Relaxed structures from a DFT study of these cases:
- the Cl-F pair (Cl on Cu's site and F on Cu's site) in Cu (Fm-3m); 108-site supercell
- Cl on Cu's site in Cu (Fm-3m); 108-site supercell
- F on Cu's site in Cu (Fm-3m); 108-site supercell

They can include metastable forms, forms that only their symmetry keeps from distorting, and reference structures, such as a clean host or a free molecule. Many lattices were held, and may come from another functional. Learned potentials proposed many of the starting structures, and made any amorphous part.

A supercell with Cl in place of Cu and F in place of Cu (1 Cl, 106 Cu and 1 F atoms), relaxed in r2SCAN:
108
Lattice="0 0 10.7158 10.7158 0 0 0 10.7158 0" pbc="T T T"
Cl 6.81 0.334 0
Cu 1.76 1.787 0
Cu 8.987 1.824 0
F 4.838 2.131 0
Cu 0.014 3.592 0
Cu 7.185 3.623 0
Cu 3.475 3.682 0
Cu 1.765 5.381 0
Cu 5.36 5.374 0
Cu 8.953 5.372 0
Cu 0.011 7.134 0
Cu 3.555 7.13 0
Cu 7.154 7.145 0
Cu 1.772 8.907 0
Cu 5.322 8.873 0
Cu 8.957 8.903 0
Cu 3.518 10.661 0
Cu 10.714 10.705 0
Cu 3.532 1.774 1.836
Cu 10.715 1.79 1.798
Cu 1.772 3.579 1.8
Cu 5.371 3.613 1.824
Cu 8.944 3.584 1.796
Cu 3.566 5.374 1.803
Cu 7.15 5.359 1.793
Cu 10.714 5.365 1.796
Cu 1.778 7.146 1.796
Cu 5.356 7.145 1.798
Cu 8.936 7.139 1.791
Cu 0.002 8.923 1.791
Cu 3.56 8.914 1.8
Cu 7.16 8.873 1.833
Cu 1.783 10.711 1.792
Cu 8.985 10.702 1.83
Cu 7.179 1.841 1.876
Cu 5.308 10.674 1.885
Cu 1.774 1.794 3.582
Cu 5.353 1.794 3.589
Cu 8.955 1.787 3.596
Cu 0.001 3.584 3.581
Cu 3.564 3.583 3.573
Cu 7.151 3.586 3.592
Cu 1.779 5.364 3.579
Cu 5.351 5.372 3.583
Cu 8.938 5.363 3.578
Cu 0 7.142 3.577
Cu 3.559 7.143 3.582
Cu 7.151 7.118 3.593
Cu 1.777 8.922 3.578
Cu 5.359 8.903 3.599
Cu 8.939 8.921 3.581
Cu 0.023 10.71 3.592
Cu 3.557 10.707 3.595
Cu 7.159 10.703 3.593
Cu 0.012 1.791 5.358
Cu 3.56 1.798 5.358
Cu 7.152 1.789 5.358
Cu 1.784 3.584 5.358
Cu 5.348 3.585 5.358
Cu 8.938 3.582 5.358
Cu 0.004 5.364 5.358
Cu 3.56 5.36 5.358
Cu 7.147 5.351 5.358
Cu 1.777 7.139 5.358
Cu 5.353 7.132 5.358
Cu 8.942 7.139 5.358
Cu 0.002 8.918 5.358
Cu 3.559 8.92 5.358
Cu 7.155 8.91 5.358
Cu 1.789 10.714 5.358
Cu 5.357 10.709 5.358
Cu 8.949 10.707 5.358
Cu 1.774 1.794 7.134
Cu 5.353 1.794 7.127
Cu 8.955 1.787 7.12
Cu 0.001 3.584 7.135
Cu 3.564 3.583 7.143
Cu 7.151 3.586 7.124
Cu 1.779 5.364 7.137
Cu 5.351 5.372 7.133
Cu 8.938 5.363 7.138
Cu 0 7.142 7.139
Cu 3.559 7.143 7.134
Cu 7.151 7.118 7.123
Cu 1.777 8.922 7.138
Cu 5.359 8.903 7.116
Cu 8.939 8.921 7.135
Cu 0.023 10.71 7.124
Cu 3.557 10.707 7.121
Cu 7.159 10.703 7.123
Cu 7.179 1.841 8.84
Cu 5.308 10.674 8.831
Cu 3.532 1.774 8.88
Cu 10.715 1.79 8.918
Cu 1.772 3.579 8.916
Cu 5.371 3.613 8.892
Cu 8.944 3.584 8.92
Cu 3.566 5.374 8.913
Cu 7.15 5.359 8.923
Cu 10.714 5.365 8.92
Cu 1.778 7.146 8.92
Cu 5.356 7.145 8.918
Cu 8.936 7.139 8.925
Cu 0.002 8.923 8.925
Cu 3.56 8.914 8.916
Cu 7.16 8.873 8.883
Cu 1.783 10.711 8.923
Cu 8.985 10.702 8.885

A supercell with Cl in place of Cu and F in place of Cu (1 Cl, 106 Cu and 1 F atoms), relaxed in r2SCAN:
108
Lattice="0 0 10.7158 10.7158 0 0 0 10.7158 0" pbc="T T T"
Cu 0.029 0 0
F 4.252 0 0
Cl 7.086 0 0
Cu 1.796 1.786 0
Cu 8.99 1.842 0
Cu 5.322 1.925 0
Cu 0.014 3.595 0
Cu 3.539 3.594 0
Cu 7.156 3.603 0
Cu 1.777 5.358 0
Cu 5.346 5.358 0
Cu 8.942 5.358 0
Cu 0.014 7.121 0
Cu 3.539 7.121 0
Cu 7.156 7.113 0
Cu 5.322 8.791 0
Cu 1.796 8.93 0
Cu 8.99 8.874 0
Cu 1.796 0 1.786
Cu 8.99 0 1.842
Cu 0.014 1.788 1.788
Cu 3.548 1.833 1.833
Cu 1.777 3.576 1.79
Cu 5.347 3.596 1.805
Cu 8.943 3.583 1.795
Cu 0.005 5.358 1.793
Cu 3.556 5.358 1.796
Cu 7.151 5.358 1.803
Cu 1.777 7.14 1.79
Cu 5.347 7.12 1.805
Cu 8.943 7.133 1.795
Cu 0.014 8.928 1.788
Cu 3.548 8.883 1.833
Cu 5.322 0 1.925
Cu 7.146 1.858 1.858
Cu 7.146 8.857 1.858
Cu 0.014 0 3.595
Cu 3.539 0 3.594
Cu 7.156 0 3.603
Cu 1.777 1.79 3.576
Cu 5.347 1.805 3.596
Cu 8.943 1.795 3.583
Cu 0.006 3.576 3.576
Cu 3.557 3.593 3.593
Cu 7.151 3.599 3.599
Cu 1.777 5.358 3.577
Cu 5.349 5.358 3.583
Cu 8.945 5.358 3.58
Cu 0.006 7.14 3.576
Cu 3.557 7.123 3.593
Cu 7.151 7.117 3.599
Cu 1.777 8.926 3.576
Cu 5.347 8.91 3.596
Cu 8.943 8.92 3.583
Cu 1.777 0 5.358
Cu 5.346 0 5.358
Cu 8.942 0 5.358
Cu 0.005 1.793 5.358
Cu 3.556 1.796 5.358
Cu 7.151 1.803 5.358
Cu 1.777 3.577 5.358
Cu 5.349 3.583 5.358
Cu 8.945 3.58 5.358
Cu 0.007 5.358 5.358
Cu 3.557 5.358 5.358
Cu 7.148 5.358 5.358
Cu 1.777 7.138 5.358
Cu 5.349 7.133 5.358
Cu 8.945 7.136 5.358
Cu 0.005 8.923 5.358
Cu 3.556 8.92 5.358
Cu 7.151 8.913 5.358
Cu 0.014 0 7.121
Cu 3.539 0 7.121
Cu 7.156 0 7.113
Cu 1.777 1.79 7.14
Cu 5.347 1.805 7.12
Cu 8.943 1.795 7.133
Cu 0.006 3.576 7.14
Cu 3.557 3.593 7.123
Cu 7.151 3.599 7.117
Cu 1.777 5.358 7.138
Cu 5.349 5.358 7.133
Cu 8.945 5.358 7.136
Cu 0.006 7.14 7.14
Cu 3.557 7.123 7.123
Cu 7.151 7.117 7.117
Cu 1.777 8.926 7.14
Cu 5.347 8.91 7.12
Cu 8.943 8.92 7.133
Cu 5.322 0 8.791
Cu 1.796 0 8.93
Cu 8.99 0 8.874
Cu 0.014 1.788 8.928
Cu 3.548 1.833 8.883
Cu 7.146 1.858 8.857
Cu 1.777 3.576 8.926
Cu 5.347 3.596 8.91
Cu 8.943 3.583 8.92
Cu 0.005 5.358 8.923
Cu 3.556 5.358 8.92
Cu 7.151 5.358 8.913
Cu 1.777 7.14 8.926
Cu 5.347 7.12 8.91
Cu 8.943 7.133 8.92
Cu 0.014 8.928 8.928
Cu 3.548 8.883 8.883
Cu 7.146 8.857 8.857

A supercell with Cl in place of Cu and F in place of Cu (1 Cl, 106 Cu and 1 F atoms), relaxed in r2SCAN:
108
Lattice="0 0 10.7158 10.7158 0 0 0 10.7158 0" pbc="T T T"
Cu 1.793 1.797 0.004
Cu 5.286 1.846 0
Cu 8.94 5.366 0.006
Cu 3.548 7.121 0
Cu 8.991 8.859 0.001
Cl 7.156 10.715 0.182
Cu 0.019 1.798 1.787
Cu 3.56 1.797 1.795
Cu 1.786 3.581 1.791
Cu 5.345 3.59 1.79
Cu 8.943 3.589 1.788
Cu 0.01 5.357 1.792
Cu 3.564 5.359 1.792
Cu 7.143 5.357 1.789
Cu 1.788 7.136 1.792
Cu 5.344 7.128 1.79
Cu 8.942 7.131 1.797
Cu 0.019 8.917 1.792
Cu 3.557 8.915 1.79
Cu 1.785 10.714 1.789
Cu 5.278 10.709 1.849
Cu 7.14 1.865 1.85
Cu 7.137 8.848 1.852
Cu 9.011 10.71 1.851
Cu 0.025 0.003 3.592
Cu 1.795 1.795 3.572
Cu 5.341 1.796 3.577
Cu 8.946 1.799 3.562
Cu 0.007 3.575 3.58
Cu 3.564 3.581 3.577
Cu 7.147 3.597 3.59
Cu 1.787 5.358 3.577
Cu 5.348 5.36 3.576
Cu 8.94 5.364 3.574
Cu 0.01 7.135 3.579
Cu 3.566 7.136 3.576
Cu 7.144 7.118 3.592
Cu 1.789 8.918 3.576
Cu 5.346 8.917 3.583
Cu 8.942 8.913 3.58
Cu 3.547 10.714 3.591
Cu 7.143 10.711 3.598
Cu 0.049 1.799 5.346
Cu 7.081 1.805 5.317
Cu 8.949 3.62 5.343
Cu 8.953 10.663 5.328
Cu 3.567 1.795 5.362
Cu 1.789 3.583 5.363
Cu 5.342 3.587 5.362
Cu 0.013 5.36 5.364
Cu 3.564 5.36 5.357
Cu 7.142 5.359 5.361
Cu 1.788 7.136 5.358
Cu 5.349 7.136 5.359
Cu 8.94 7.137 5.364
Cu 0.015 8.915 5.364
Cu 3.565 8.919 5.358
Cu 7.14 8.913 5.358
Cu 1.789 10.712 5.36
Cu 5.341 10.709 5.357
F 8.787 1.717 6.658
Cu 3.551 0 7.125
Cu 1.786 1.795 7.146
Cu 5.348 1.794 7.144
Cu 0.028 3.597 7.147
Cu 3.567 3.582 7.143
Cu 7.118 3.622 7.138
Cu 1.797 5.37 7.141
Cu 5.341 5.37 7.142
Cu 8.939 5.358 7.147
Cu 0.008 7.14 7.144
Cu 3.568 7.139 7.142
Cu 7.144 7.124 7.126
Cu 1.799 8.912 7.143
Cu 5.34 8.912 7.139
Cu 8.937 8.925 7.144
Cu 0.05 10.693 7.132
Cu 7.113 10.687 7.147
Cu 1.784 0.003 8.921
Cu 5.31 0.004 8.879
Cu 8.981 0.011 8.871
Cu 0.01 1.796 8.918
Cu 3.56 1.793 8.925
Cu 7.149 1.838 8.879
Cu 1.783 3.575 8.923
Cu 5.351 3.579 8.924
Cu 8.94 3.584 8.922
Cu 0.002 5.357 8.922
Cu 3.565 5.358 8.925
Cu 7.147 5.357 8.921
Cu 1.785 7.138 8.925
Cu 5.353 7.135 8.926
Cu 8.935 7.134 8.925
Cu 0.007 8.926 8.923
Cu 3.562 8.925 8.926
Cu 7.145 8.884 8.878
Cu 0.016 0.004 10.704
Cu 8.993 1.849 10.693
Cu 0.021 3.593 10.711
Cu 3.547 3.594 10.714
Cu 7.146 3.588 10.706
Cu 1.785 5.359 10.714
Cu 5.345 5.356 10.713
Cu 0.021 7.121 10.715
Cu 7.142 7.123 10.71
Cu 1.783 8.918 10.713
Cu 5.294 8.868 10.71
Cu 3.551 10.714 10.71
